Relaxed structures: P63mc BeO(10-10) on Fm-3m MgO(100)

3 cells of BeO(10-10) on 4 of MgO(100), with [0001] along [001]; the film is strained by +3.8% and −4.2% in the plane and −0.1% along its normal. The learned potential PET-MAD placed the film on the substrate, for up to three pairs of terminations. DFT then relaxed up to 6 Å on each side of the interface, with the rest of the substrate held and the rest of the film rigid, and the same atoms of each slab alone.

The interface (42 Be, 36 Mg and 78 O atoms), relaxed in r2SCAN+rVV10:
156
Lattice="2.9591 2.9591 0 -5.9181 5.9181 0 0 0 48" pbc="T T F"
O 1.477 1.479 7.136
O -1.482 4.438 7.136
O 1.477 4.438 7.136
O -1.482 7.397 7.136
Mg -0.003 2.959 7.152
Mg 2.956 2.959 7.152
Mg -2.962 5.918 7.152
Mg -0.003 5.918 7.152
Mg 1.477 1.479 9.24
Mg -1.482 4.439 9.24
Mg 1.477 4.439 9.24
Mg -1.482 7.397 9.24
O -0.003 2.958 9.259
O 2.956 2.958 9.259
O -2.962 5.918 9.259
O -0.003 5.918 9.259
Mg -0.002 2.959 11.335
Mg 2.957 2.959 11.335
Mg -2.961 5.918 11.335
Mg -0.002 5.918 11.335
O 1.478 1.479 11.352
O -1.481 4.438 11.352
O 1.478 4.438 11.352
O -1.481 7.397 11.352
O 0 0 13.435
Mg -1.48 1.48 13.435
Mg 1.48 1.48 13.435
O -2.959 2.959 13.435
O 0 2.959 13.435
Mg -4.439 4.439 13.435
Mg -1.479 4.439 13.435
O -2.959 5.918 13.435
Mg 0 0 15.527
O -1.48 1.48 15.527
O 1.48 1.48 15.527
Mg -2.959 2.959 15.527
Mg 0 2.959 15.527
O -4.439 4.439 15.527
O -1.479 4.439 15.527
Mg -2.959 5.918 15.527
O 0 0 17.62
Mg -1.48 1.48 17.62
Mg 1.48 1.48 17.62
O -2.959 2.959 17.62
O 0 2.959 17.62
Mg -4.439 4.439 17.62
Mg -1.479 4.439 17.62
O -2.959 5.918 17.62
Mg 0.007 2.951 19.715
O -4.435 4.435 19.716
O -1.478 4.436 19.709
O 1.478 4.439 19.719
Mg -5.916 5.918 19.736
Mg -2.964 5.923 19.713
Mg 0.001 5.916 19.715
O -4.437 7.398 19.73
Mg -1.478 4.435 21.749
O -0.021 2.975 21.826
Mg -4.434 4.434 21.83
Mg 1.479 4.436 21.838
O -5.913 5.918 21.824
O -2.936 5.894 21.817
O 0.001 5.915 21.836
Mg -4.433 7.397 21.849
O 1.451 4.452 23.842
O -1.455 7.369 23.832
Mg 0.012 2.945 23.872
Mg -2.958 5.925 23.859
O -4.418 7.396 24.035
Mg -5.886 5.907 24.112
Mg -0.014 5.915 24.151
O -1.487 4.462 24.413
Be -1.764 4.348 26.078
O -2.904 3.255 26.259
O -4.92 5.313 26.349
O -0.888 1.304 26.436
Be -3.853 6.351 26.575
Be 0.141 2.349 26.692
O -2.432 5.749 26.921
Be -1.271 6.888 26.923
O -0.438 3.768 27
Be 0.7 4.92 26.991
O 1.543 1.81 27.133
Be 2.676 2.953 27.097
O -1.933 2.304 28.629
Be -0.818 3.457 28.615
O -3.894 4.261 28.588
Be -2.741 5.379 28.574
O 0.059 0.318 28.692
Be 1.192 1.448 28.712
O 0.531 2.799 29.373
Be 1.676 3.942 29.387
O -1.434 4.77 29.354
Be -0.289 5.912 29.36
O -3.384 6.712 29.368
Be -2.242 7.859 29.38
Be 0.2 2.446 30.936
Be -1.773 4.419 30.936
Be -3.746 6.391 30.936
O -0.937 1.306 30.951
O -2.91 3.278 30.951
O -4.883 5.251 30.951
O 1.529 1.799 31.696
Be 2.665 2.939 31.71
O -0.444 3.772 31.696
Be 0.693 4.912 31.71
O -2.417 5.744 31.696
Be -1.28 6.885 31.71
O 0.049 0.319 33.277
Be 1.186 1.46 33.263
O -1.924 2.292 33.277
Be -0.787 3.432 33.263
O -3.896 4.265 33.277
Be -2.759 5.405 33.263
O 0.542 2.785 34.022
Be 1.679 3.926 34.036
O -1.43 4.758 34.022
Be -0.294 5.898 34.036
O -3.403 6.731 34.022
Be -2.266 7.871 34.036
O -0.937 1.306 35.603
Be 0.2 2.446 35.589
O -2.91 3.278 35.603
Be -1.773 4.419 35.589
O -4.883 5.251 35.603
Be -3.746 6.391 35.589
O 1.529 1.799 36.348
O -0.444 3.772 36.348
O -2.417 5.744 36.348
Be 2.665 2.939 36.362
Be 0.693 4.912 36.362
Be -1.28 6.885 36.362
O 0.053 0.323 37.927
Be 1.195 1.466 37.923
O -1.92 2.295 37.927
Be -0.778 3.439 37.923
O -3.893 4.268 37.927
Be -2.75 5.412 37.923
Be 1.675 3.919 38.639
Be -0.298 5.891 38.639
Be -2.27 7.864 38.639
O 0.545 2.789 38.66
O -1.427 4.761 38.66
O -3.4 6.734 38.66
O -0.933 1.31 40.26
Be 0.212 2.457 40.325
O -2.906 3.283 40.26
Be -1.761 4.429 40.325
O -4.878 5.255 40.26
Be -3.733 6.402 40.325
Be 2.587 2.857 40.732
Be 0.614 4.829 40.732
Be -1.359 6.802 40.732
O 1.541 1.812 40.955
O -0.432 3.785 40.955
O -2.405 5.757 40.955

The strained slab of P63mc BeO(10-10) alone (42 Be and 42 O atoms), relaxed in r2SCAN+rVV10:
84
Lattice="2.9591 2.9591 0 -5.9181 5.9181 0 0 0 28" pbc="T T F"
O -0.915 1.297 6.683
O -2.887 3.269 6.683
O -4.86 5.242 6.683
Be 0.129 2.34 6.9
Be -1.844 4.313 6.9
Be -3.816 6.286 6.9
Be 2.688 2.927 7.306
Be 0.716 4.9 7.306
Be -1.257 6.872 7.306
O 1.541 1.78 7.377
O -0.432 3.752 7.377
O -2.404 5.725 7.377
O 0.062 0.301 8.984
Be 1.193 1.433 9.002
O -1.911 2.274 8.984
Be -0.78 3.405 9.002
O -3.883 4.247 8.984
Be -2.752 5.378 9.002
O 0.555 2.767 9.718
Be 1.701 3.912 9.721
O -1.418 4.739 9.718
Be -0.273 5.885 9.721
O -3.391 6.712 9.718
Be -2.245 7.857 9.721
O -0.926 1.285 11.301
Be 0.211 2.425 11.287
O -2.899 3.258 11.301
Be -1.762 4.398 11.287
O -4.871 5.23 11.301
Be -3.734 6.371 11.287
O 1.54 1.778 12.047
O -0.433 3.751 12.047
O -2.405 5.724 12.047
Be 2.677 2.918 12.061
Be 0.704 4.891 12.061
Be -1.269 6.864 12.061
O 0.06 0.299 13.627
Be 1.197 1.439 13.613
O -1.912 2.271 13.627
Be -0.775 3.412 13.613
O -3.885 4.244 13.627
Be -2.748 5.384 13.613
O 0.554 2.765 14.373
Be 1.691 3.905 14.387
O -1.419 4.737 14.373
Be -0.282 5.878 14.387
O -3.392 6.71 14.373
Be -2.255 7.85 14.387
Be 0.211 2.425 15.939
Be -1.762 4.398 15.939
Be -3.734 6.371 15.939
O -0.926 1.285 15.953
O -2.899 3.258 15.953
O -4.871 5.23 15.953
O 1.54 1.778 16.699
Be 2.677 2.918 16.713
O -0.433 3.751 16.699
Be 0.704 4.891 16.713
O -2.405 5.724 16.699
Be -1.269 6.864 16.713
O 0.064 0.302 18.278
Be 1.206 1.445 18.274
O -1.909 2.275 18.278
Be -0.766 3.418 18.274
O -3.881 4.247 18.278
Be -2.739 5.391 18.274
O 0.557 2.768 19.011
Be 1.687 3.898 18.989
O -1.416 4.741 19.011
Be -0.286 5.871 18.989
O -3.389 6.713 19.011
Be -2.259 7.843 18.989
O -0.921 1.289 20.61
O -2.894 3.262 20.61
O -4.867 5.234 20.61
Be 0.224 2.436 20.676
Be -1.749 4.409 20.676
Be -3.722 6.381 20.676
Be 2.598 2.836 21.083
Be 0.625 4.809 21.083
Be -1.347 6.781 21.083
O 1.552 1.791 21.306
O -0.421 3.764 21.306
O -2.393 5.737 21.306
